Relaxed crystal structures

LuPtSi (Pnma), relaxed in PBE:
{"group": "Pnma", "cell": {"a": 6.86, "b": 4.242, "c": 7.426}, "sites": [["Lu", "4c", 0.0023, 0.25, 0.2002], ["Pt", "4c", 0.3, 0.25, 0.9154], ["Si", "4c", 0.1886, 0.25, 0.5901]]}

ThPtAs (P63/mmc), relaxed in PBE:
{"group": "P6_3/mmc", "cell": {"a": 4.326, "c": 8.12}, "sites": [["Th", "2a", 0, 0, 0], ["Pt", "2c", "1/3", "2/3", 0.25], ["As", "2d", "1/3", "2/3", 0.75]]}

ThIrAs (Pnma), no spin, relaxed in PBE:
{"group": "Pnma", "cell": {"a": 7.882, "b": 4.333, "c": 7.484}, "sites": [["Th", "4c", 0.0068, 0.25, 0.2338], ["Ir", "4c", 0.2413, 0.25, 0.9197], ["As", "4c", 0.221, 0.25, 0.5842]]}

ScPtAs (Pnma), no spin, relaxed in PBE:
{"group": "Pnma", "cell": {"a": 6.725, "b": 4.006, "c": 7.726}, "sites": [["Sc", "4c", -0.0337, 0.25, 0.1859], ["Pt", "4c", 0.3539, 0.25, 0.937], ["As", "4c", 0.2586, 0.25, 0.6222]]}

ThPt2 (Pnma), relaxed in PBE:
{"group": "Pnma", "cell": {"a": 7.385, "b": 4.035, "c": 8.617}, "sites": [["Th", "4c", 0.0627, 0.25, 0.2023], ["Pt", "4c", 0.2233, 0.25, 0.8894], ["Pt", "4c", 0.1145, 0.25, 0.5753]]}

ThPt2 (Imma), no spin, relaxed in PBE:
{"group": "Imma", "cell": {"a": 4.02, "b": 7.17, "c": 9.075}, "sites": [["Th", "4e", 0, 0.25, 0.552], ["Pt", "8h", 0, 0.0378, 0.1483]]}

ThRhAs (Pnma), relaxed in PBE:
{"group": "Pnma", "cell": {"a": 7.748, "b": 4.374, "c": 7.439}, "sites": [["Th", "4c", 0.0063, 0.25, 0.2355], ["Rh", "4c", 0.2437, 0.25, 0.9243], ["As", "4c", 0.2242, 0.25, 0.5863]]}
